Relaxed structures from a DFT study of Pt on Al's site at the top of the slip by [001] on (110) in RuAl (Pm-3m)

They can include metastable forms and reference structures, such as a clean host or a free molecule. Learned potentials proposed many of the starting structures, and made any amorphous part.

A guest at one site (Al59PtRu60, net moment 2.2 μB), relaxed in r2SCAN with the slip held:
120
Lattice="0 8.4377 0 -8.9495 0 0 -1.4916 0 21.4073" pbc="T T T"
Al -7.458 0 1.017
Al -4.478 0 1.014
Al -1.49 0 1.014
Ru -8.949 2.109 1.039
Ru -5.967 2.11 1.038
Ru -2.983 2.11 1.039
Al -7.458 4.219 1.013
Al -4.477 4.219 1.015
Al -1.49 4.219 1.016
Ru -8.949 6.328 1.039
Ru -5.967 6.328 1.038
Ru -2.983 6.328 1.039
Ru -8.948 0 3.117
Ru -5.968 0 3.117
Ru -2.983 0 3.111
Ru -8.947 4.219 3.121
Ru -5.968 4.219 3.119
Ru -2.982 4.219 3.115
Al -7.457 2.112 3.16
Al -4.481 2.11 3.157
Al -1.487 2.11 3.158
Al -7.457 6.326 3.16
Al -4.481 6.328 3.157
Al -1.487 6.328 3.158
Al -7.457 0 5.217
Al -4.465 0 5.211
Al -1.501 0 5.209
Al -7.454 4.219 5.22
Al -4.492 4.219 5.208
Al -1.477 4.219 5.208
Ru -8.944 2.095 5.279
Ru -5.972 2.094 5.281
Ru -2.985 2.113 5.256
Ru -8.944 6.342 5.279
Ru -5.972 6.344 5.281
Ru -2.985 6.325 5.256
Ru -2.982 0 7.33
Ru -8.95 4.219 7.332
Ru -5.962 4.219 7.337
Ru -2.983 4.219 7.29
Ru -8.917 0 7.36
Ru -6.004 0 7.367
Al -7.457 2.129 7.424
Al -4.465 2.106 7.364
Al -1.501 2.106 7.361
Al -7.457 6.309 7.424
Al -4.465 6.332 7.364
Al -1.501 6.332 7.361
Al -4.484 0 9.308
Al -1.479 0 9.308
Al -7.458 4.219 9.326
Al -4.418 4.219 9.274
Al -1.548 4.219 9.267
Pt -7.463 0 9.517
Ru -2.98 2.098 9.619
Ru -9.038 2.157 9.572
Ru -5.879 2.154 9.572
Ru -9.038 6.28 9.572
Ru -5.879 6.284 9.572
Ru -2.98 6.34 9.619
Ru -4.466 0 11.741
Ru -1.504 0 11.742
Ru -4.465 4.219 11.715
Ru -1.498 4.219 11.705
Ru -7.461 4.219 11.778
Ru -7.454 0 11.992
Al -8.963 2.112 12.038
Al -5.953 2.117 12.039
Al -8.963 6.325 12.038
Al -5.953 6.32 12.039
Al -2.983 2.112 12.058
Al -2.983 6.326 12.058
Al -8.996 0 14.014
Al -5.918 0 14.019
Al -2.985 0 13.98
Ru -7.459 2.101 14.022
Ru -4.472 2.119 14.024
Ru -1.495 2.118 14.024
Al -8.949 4.219 13.954
Al -5.968 4.219 13.953
Al -2.982 4.219 13.965
Ru -7.459 6.337 14.022
Ru -4.472 6.318 14.024
Ru -1.495 6.319 14.024
Ru -7.459 0 16.106
Ru -4.465 0 16.11
Ru -1.499 0 16.108
Al -8.95 2.108 16.132
Al -5.966 2.106 16.132
Al -2.984 2.114 16.137
Ru -7.456 4.219 16.086
Ru -4.481 4.219 16.085
Ru -1.486 4.219 16.086
Al -8.95 6.329 16.132
Al -5.966 6.331 16.132
Al -2.984 6.323 16.137
Al -8.949 0 18.208
Al -5.966 0 18.208
Al -2.984 0 18.216
Ru -7.458 2.111 18.236
Ru -4.476 2.111 18.241
Ru -1.491 2.111 18.24
Al -8.95 4.219 18.199
Al -5.965 4.219 18.2
Al -2.984 4.219 18.195
Ru -7.458 6.326 18.236
Ru -4.476 6.326 18.241
Ru -1.491 6.327 18.24
Ru -7.459 0 20.32
Ru -4.477 0 20.323
Ru -1.49 0 20.322
Al -8.948 2.11 20.342
Al -5.966 2.11 20.343
Al -2.983 2.109 20.343
Ru -7.459 4.219 20.315
Ru -4.474 4.219 20.318
Ru -1.493 4.219 20.317
Al -8.948 6.328 20.342
Al -5.966 6.328 20.343
Al -2.983 6.329 20.343

A guest at one site (Al59PtRu60, net moment 3.8 μB), relaxed in r2SCAN with the slip held:
120
Lattice="0 8.4377 0 -8.9495 0 0 -1.4916 0 21.4073" pbc="T T T"
Al -4.476 0.001 1.015
Al -1.49 0.001 1.015
Ru -8.947 2.109 1.034
Ru -5.968 2.109 1.033
Ru -2.982 2.109 1.025
Al -7.459 4.221 1.021
Al -4.476 4.218 1.015
Al -1.49 4.218 1.015
Ru -8.949 6.328 1.042
Ru -5.966 6.328 1.043
Ru -2.983 6.328 1.039
Al -7.459 8.435 1.021
Ru -8.953 0.006 3.125
Ru -5.962 0.007 3.124
Al -4.463 2.109 3.136
Al -1.502 2.109 3.138
Ru -8.953 4.213 3.125
Ru -5.962 4.212 3.124
Ru -2.983 4.224 3.115
Ru -2.983 8.432 3.115
Al -7.46 2.109 3.155
Al -7.458 6.328 3.164
Al -4.483 6.328 3.158
Al -1.484 6.328 3.157
Al -4.469 0.003 5.219
Al -1.497 0.004 5.219
Ru -2.983 2.109 5.25
Al -7.458 4.229 5.218
Al -4.469 4.216 5.219
Al -1.497 4.215 5.219
Al -7.458 8.427 5.218
Ru -8.94 2.109 5.284
Ru -5.975 2.109 5.278
Ru -8.96 6.328 5.283
Ru -5.957 6.328 5.283
Ru -2.983 6.328 5.256
Ru -8.966 4.236 7.329
Ru -5.949 4.24 7.329
Ru -2.983 4.226 7.334
Ru -8.966 8.42 7.329
Ru -5.949 8.416 7.329
Ru -2.983 8.431 7.334
Al -4.471 2.109 7.369
Al -1.502 2.109 7.369
Al -7.461 6.328 7.387
Al -4.439 6.328 7.398
Al -1.525 6.328 7.396
Pt -7.453 2.109 7.491
Al -7.459 0.057 9.303
Al -7.459 4.162 9.303
Al -4.462 4.246 9.309
Al -1.503 4.244 9.308
Al -4.462 8.411 9.309
Al -1.503 8.413 9.308
Ru -9.075 2.109 9.636
Ru -5.84 2.109 9.647
Ru -2.984 2.109 9.606
Ru -8.924 6.328 9.61
Ru -5.998 6.328 9.609
Ru -2.979 6.328 9.624
Ru -4.475 0.01 11.75
Ru -1.493 0.009 11.748
Ru -4.475 4.209 11.75
Ru -1.493 4.209 11.748
Ru -7.455 4.245 11.753
Ru -7.455 8.411 11.753
Al -8.933 2.109 12.061
Al -5.983 2.109 12.067
Al -2.984 2.109 12.057
Al -8.963 6.328 12.06
Al -5.954 6.328 12.059
Al -2.983 6.328 12.063
Al -2.982 0.004 13.974
Ru -7.459 2.109 14.031
Ru -4.476 2.109 14.027
Ru -1.489 2.109 14.026
Al -8.949 4.223 13.968
Al -5.966 4.222 13.97
Al -2.982 4.215 13.974
Ru -7.459 6.328 14.025
Ru -4.472 6.328 14.03
Ru -1.496 6.328 14.032
Al -8.949 8.433 13.968
Al -5.966 8.434 13.97
Ru -7.458 0.001 16.091
Ru -4.476 -0.001 16.092
Ru -1.49 -0.001 16.091
Al -8.952 2.109 16.138
Al -5.964 2.109 16.138
Al -2.984 2.109 16.134
Ru -7.458 4.218 16.091
Ru -4.476 4.219 16.092
Ru -1.49 4.22 16.091
Al -8.948 6.328 16.136
Al -5.968 6.328 16.136
Al -2.984 6.328 16.143
Al -8.949 0.001 18.2
Al -5.967 0.001 18.201
Al -2.982 0 18.199
Ru -7.458 2.109 18.238
Ru -4.474 2.109 18.239
Ru -1.492 2.109 18.237
Al -8.949 4.218 18.2
Al -5.967 4.218 18.201
Al -2.982 4.219 18.199
Ru -7.459 6.328 18.24
Ru -4.477 6.328 18.243
Ru -1.49 6.328 18.242
Ru -7.459 0 20.318
Ru -4.475 0 20.317
Ru -1.491 -0.001 20.317
Al -8.95 2.109 20.34
Al -5.968 2.109 20.338
Al -2.979 2.109 20.337
Ru -7.459 4.219 20.318
Ru -4.475 4.219 20.317
Ru -1.491 4.219 20.317
Al -8.948 6.328 20.345
Al -5.969 6.328 20.346
Al -2.981 6.328 20.345

A guest at one site (Al59PtRu60, net moment 4.8 μB), relaxed in r2SCAN with the slip held:
120
Lattice="0 8.4377 0 -8.9495 0 0 -1.4916 0 21.4073" pbc="T T T"
Al -7.459 0 1.005
Al -4.447 0 0.975
Al -1.519 0 0.981
Ru -8.953 2.1 1.043
Ru -5.963 2.1 1.044
Ru -2.983 2.119 1.032
Al -7.46 4.219 1.023
Al -4.488 4.219 1.015
Al -1.478 4.219 1.012
Ru -8.953 6.338 1.043
Ru -5.963 6.338 1.044
Ru -2.983 6.319 1.032
Ru -8.97 0 3.095
Ru -5.942 0 3.09
Ru -2.988 0 3.113
Ru -8.959 4.219 3.136
Ru -5.96 4.219 3.134
Ru -2.98 4.219 3.103
Al -7.459 2.112 3.161
Al -4.466 2.116 3.155
Al -1.499 2.111 3.154
Al -7.459 6.326 3.161
Al -4.466 6.322 3.155
Al -1.499 6.327 3.154
Pt -7.454 0 5.209
Al -4.486 0 5.234
Al -1.483 0 5.23
Al -7.459 4.219 5.222
Al -4.429 4.219 5.22
Al -1.537 4.219 5.224
Ru -8.965 2.127 5.273
Ru -5.951 2.128 5.274
Ru -2.984 2.102 5.271
Ru -8.965 6.311 5.273
Ru -5.951 6.31 5.274
Ru -2.984 6.336 5.271
Ru -8.956 4.219 7.323
Ru -5.957 4.219 7.321
Ru -8.958 0 7.365
Ru -5.957 0 7.369
Ru -2.98 0 7.351
Al -7.46 2.11 7.394
Al -4.469 2.108 7.397
Al -1.498 2.11 7.396
Ru -2.984 4.219 7.356
Al -7.46 6.328 7.394
Al -4.469 6.33 7.397
Al -1.498 6.327 7.396
Al -7.46 0 9.325
Al -4.447 0 9.336
Al -1.516 0 9.336
Al -7.455 4.219 9.292
Al -4.489 4.219 9.309
Al -1.478 4.219 9.308
Ru -8.951 2.107 9.615
Ru -5.967 2.105 9.614
Ru -2.982 2.122 9.622
Ru -8.951 6.331 9.615
Ru -5.967 6.332 9.614
Ru -2.982 6.316 9.622
Ru -7.458 4.219 11.734
Ru -7.454 0 11.76
Ru -4.477 0 11.768
Ru -1.485 0 11.766
Ru -4.47 4.219 11.751
Ru -1.501 4.219 11.751
Al -8.95 2.112 12.058
Al -5.967 2.112 12.058
Al -2.983 2.107 12.063
Al -8.95 6.325 12.058
Al -5.967 6.326 12.058
Al -2.983 6.331 12.063
Al -8.947 0 13.979
Al -5.966 0 13.98
Al -2.983 0 13.98
Ru -7.458 2.111 14.025
Ru -4.477 2.111 14.027
Ru -1.491 2.111 14.028
Al -8.949 4.219 13.969
Al -5.966 4.219 13.971
Al -2.983 4.219 13.978
Ru -7.458 6.327 14.025
Ru -4.477 6.327 14.027
Ru -1.491 6.327 14.028
Ru -7.459 0 16.091
Ru -4.475 0 16.092
Ru -1.489 0 16.091
Al -8.949 2.11 16.136
Al -5.967 2.109 16.136
Al -2.983 2.11 16.135
Ru -7.459 4.219 16.089
Ru -4.477 4.219 16.093
Ru -1.491 4.219 16.092
Al -8.949 6.328 16.136
Al -5.967 6.328 16.136
Al -2.983 6.328 16.135
Al -8.949 0 18.197
Al -5.971 0 18.191
Al -2.978 0 18.19
Ru -7.459 2.11 18.239
Ru -4.475 2.11 18.24
Ru -1.491 2.11 18.238
Al -8.949 4.219 18.197
Al -5.968 4.219 18.2
Al -2.983 4.219 18.201
Ru -7.459 6.328 18.239
Ru -4.475 6.328 18.24
Ru -1.491 6.328 18.238
Ru -7.46 0 20.307
Ru -4.474 0 20.293
Ru -1.491 0 20.307
Al -8.95 2.11 20.348
Al -5.969 2.11 20.342
Al -2.98 2.112 20.342
Ru -7.46 4.219 20.318
Ru -4.477 4.219 20.317
Ru -1.489 4.219 20.316
Al -8.95 6.327 20.348
Al -5.969 6.327 20.342
Al -2.98 6.326 20.342

A guest at one site (Al59PtRu60, net moment 4.8 μB), relaxed in r2SCAN with the slip held:
120
Lattice="0 8.4377 0 -8.9495 0 0 -1.4916 0 21.4073" pbc="T T T"
Al -7.458 0.002 1.02
Ru -8.971 2.109 1.012
Ru -5.944 2.109 1.011
Ru -2.985 2.109 1.026
Al -7.458 4.217 1.02
Al -4.468 4.223 1.012
Al -1.499 4.221 1.012
Ru -2.982 6.328 1.023
Al -4.468 8.434 1.012
Al -1.499 8.435 1.012
Ru -8.956 6.328 1.059
Ru -5.96 6.328 1.057
Ru -2.984 0.007 3.122
Ru -8.968 4.238 3.123
Ru -5.947 4.238 3.122
Ru -2.984 4.212 3.122
Ru -8.968 8.418 3.123
Ru -5.947 8.419 3.122
Pt -7.459 2.109 3.154
Al -4.483 2.109 3.159
Al -1.483 2.109 3.157
Al -7.457 6.328 3.163
Al -4.428 6.328 3.161
Al -1.539 6.328 3.163
Al -7.457 4.224 5.225
Al -4.466 4.22 5.235
Al -1.5 4.223 5.233
Al -7.457 8.433 5.225
Al -4.466 8.436 5.235
Al -1.5 8.433 5.233
Ru -8.966 2.109 5.293
Ru -5.953 2.109 5.292
Ru -2.98 2.109 5.282
Ru -8.957 6.328 5.258
Ru -5.956 6.328 5.258
Ru -2.985 6.328 5.288
Ru -8.952 0.01 7.335
Ru -5.962 0.01 7.337
Ru -8.952 4.209 7.335
Ru -5.962 4.208 7.337
Al -7.459 2.109 7.399
Al -4.453 2.109 7.424
Al -1.516 2.109 7.426
Ru -2.982 4.227 7.35
Al -7.458 6.328 7.377
Al -4.487 6.328 7.394
Al -1.481 6.328 7.392
Ru -2.982 8.43 7.35
Al -7.458 0 9.302
Al -7.458 4.219 9.302
Al -4.479 4.221 9.313
Al -1.486 4.222 9.312
Al -4.479 8.435 9.313
Al -1.486 8.435 9.312
Ru -8.948 2.109 9.621
Ru -5.973 2.109 9.623
Ru -2.984 2.109 9.628
Ru -8.94 6.328 9.611
Ru -5.975 6.328 9.612
Ru -2.982 6.328 9.619
Ru -7.457 4.22 11.746
Ru -7.457 8.437 11.746
Ru -4.475 0 11.753
Ru -1.491 0.001 11.753
Ru -4.475 4.219 11.753
Ru -1.491 4.218 11.753
Al -8.949 2.109 12.056
Al -5.967 2.109 12.058
Al -2.984 2.109 12.063
Al -8.951 6.328 12.055
Al -5.967 6.328 12.056
Al -2.983 6.328 12.059
Al -8.948 0 13.973
Al -5.967 0 13.973
Al -2.982 0 13.974
Ru -7.459 2.109 14.022
Ru -4.476 2.109 14.024
Ru -1.49 2.109 14.023
Al -8.948 4.219 13.973
Al -5.967 4.219 13.973
Al -2.982 4.219 13.974
Ru -7.459 6.328 14.024
Ru -4.476 6.328 14.025
Ru -1.492 6.328 14.025
Ru -1.491 -0.001 16.092
Al -8.95 2.109 16.13
Al -5.971 2.109 16.124
Al -2.979 2.109 16.124
Ru -7.458 4.22 16.091
Ru -4.475 4.22 16.091
Ru -1.491 4.22 16.092
Al -8.95 6.328 16.133
Al -5.968 6.328 16.137
Al -2.982 6.328 16.137
Ru -7.458 8.437 16.091
Ru -4.475 8.436 16.091
Al -8.95 0.001 18.204
Al -5.968 -0.001 18.199
Ru -7.458 2.109 18.226
Ru -4.474 2.109 18.215
Ru -1.492 2.109 18.227
Al -8.95 4.218 18.204
Al -5.968 4.219 18.199
Al -2.981 4.22 18.2
Ru -7.461 6.328 18.24
Ru -4.475 6.328 18.241
Ru -1.489 6.328 18.24
Al -2.981 8.436 18.2
Ru -7.456 0.008 20.321
Ru -1.494 0.007 20.321
Al -8.949 2.109 20.329
Al -5.943 2.109 20.304
Al -3.006 2.109 20.305
Ru -7.456 4.211 20.321
Ru -4.475 4.229 20.311
Ru -1.494 4.212 20.321
Al -5.979 6.328 20.344
Al -2.97 6.328 20.344
Ru -4.475 8.427 20.311
Al -8.949 6.328 20.353

A guest at one site (Al59PtRu60, net moment 4.8 μB), relaxed in r2SCAN with the slip held:
120
Lattice="0 8.4377 0 -8.9495 0 0 -1.4916 0 21.4073" pbc="T T T"
Pt -7.456 0 1.023
Al -4.486 0 1.018
Al -1.482 0 1.016
Ru -8.968 2.129 1.044
Ru -5.947 2.129 1.041
Ru -2.983 2.102 1.04
Al -7.458 4.219 1.015
Al -4.427 4.219 1.016
Al -1.54 4.219 1.017
Ru -8.968 6.309 1.044
Ru -5.947 6.308 1.041
Ru -2.983 6.336 1.04
Ru -2.981 0 3.133
Ru -8.954 4.219 3.106
Ru -5.961 4.219 3.106
Ru -2.984 4.219 3.14
Ru -8.973 0 3.151
Ru -5.944 0 3.152
Al -7.458 2.108 3.159
Al -4.468 2.113 3.165
Al -1.499 2.114 3.166
Al -7.458 6.329 3.159
Al -4.468 6.325 3.165
Al -1.499 6.323 3.166
Al -7.458 0 5.239
Al -7.457 4.219 5.223
Al -4.488 4.219 5.228
Al -1.479 4.219 5.227
Al -4.447 0 5.267
Al -1.518 0 5.267
Ru -8.953 2.102 5.267
Ru -5.963 2.1 5.267
Ru -2.983 2.12 5.276
Ru -8.953 6.336 5.267
Ru -5.963 6.337 5.267
Ru -2.983 6.317 5.276
Ru -8.95 4.219 7.336
Ru -5.964 4.219 7.337
Ru -2.982 4.219 7.34
Ru -8.946 0 7.35
Ru -5.969 0 7.35
Ru -2.983 0 7.363
Al -7.458 2.112 7.383
Al -4.477 2.109 7.391
Al -1.492 2.108 7.391
Al -7.458 6.326 7.383
Al -4.477 6.329 7.391
Al -1.492 6.329 7.391
Al -7.458 0 9.313
Al -4.48 0 9.317
Al -1.485 0 9.317
Al -7.458 4.219 9.303
Al -4.476 4.219 9.305
Al -1.49 4.219 9.305
Ru -8.948 2.112 9.615
Ru -5.969 2.111 9.617
Ru -2.983 2.111 9.616
Ru -8.948 6.326 9.615
Ru -5.969 6.326 9.617
Ru -2.983 6.327 9.616
Ru -7.459 4.219 11.745
Ru -4.475 4.219 11.747
Ru -1.492 4.219 11.747
Ru -7.455 0 11.751
Ru -4.478 0 11.752
Ru -1.487 0 11.752
Al -8.949 2.11 12.056
Al -5.967 2.111 12.057
Al -2.984 2.11 12.057
Al -8.949 6.328 12.056
Al -5.967 6.327 12.057
Al -2.984 6.328 12.057
Al -8.949 0 13.968
Al -5.969 0 13.965
Al -2.978 0 13.962
Ru -7.46 2.11 14.024
Ru -4.476 2.11 14.024
Ru -1.491 2.11 14.022
Al -8.949 4.219 13.969
Al -5.967 4.219 13.971
Al -2.982 4.219 13.971
Ru -7.46 6.328 14.024
Ru -4.476 6.328 14.024
Ru -1.491 6.328 14.022
Ru -7.459 0 16.08
Ru -4.473 0 16.07
Ru -1.49 0 16.081
Al -8.951 2.111 16.139
Al -5.968 2.11 16.133
Al -2.98 2.111 16.133
Ru -7.459 4.219 16.09
Ru -4.475 4.219 16.09
Ru -1.491 4.219 16.089
Al -8.951 6.327 16.139
Al -5.968 6.327 16.133
Al -2.98 6.326 16.133
Al -8.95 0 18.187
Al -5.944 0 18.163
Al -3.004 0 18.166
Ru -7.456 2.102 18.243
Ru -4.475 2.118 18.232
Ru -1.494 2.102 18.243
Al -8.951 4.219 18.204
Al -5.978 4.219 18.198
Al -2.97 4.219 18.197
Ru -7.456 6.336 18.243
Ru -4.475 6.32 18.232
Ru -1.494 6.336 18.243
Ru -7.438 0 20.29
Ru -4.477 0 20.308
Ru -1.509 0 20.294
Al -8.949 2.111 20.348
Al -5.958 2.114 20.338
Al -2.99 2.111 20.338
Ru -7.451 4.219 20.331
Ru -4.475 4.219 20.3
Ru -1.501 4.219 20.333
Al -8.949 6.326 20.348
Al -5.958 6.324 20.338
Al -2.99 6.326 20.338
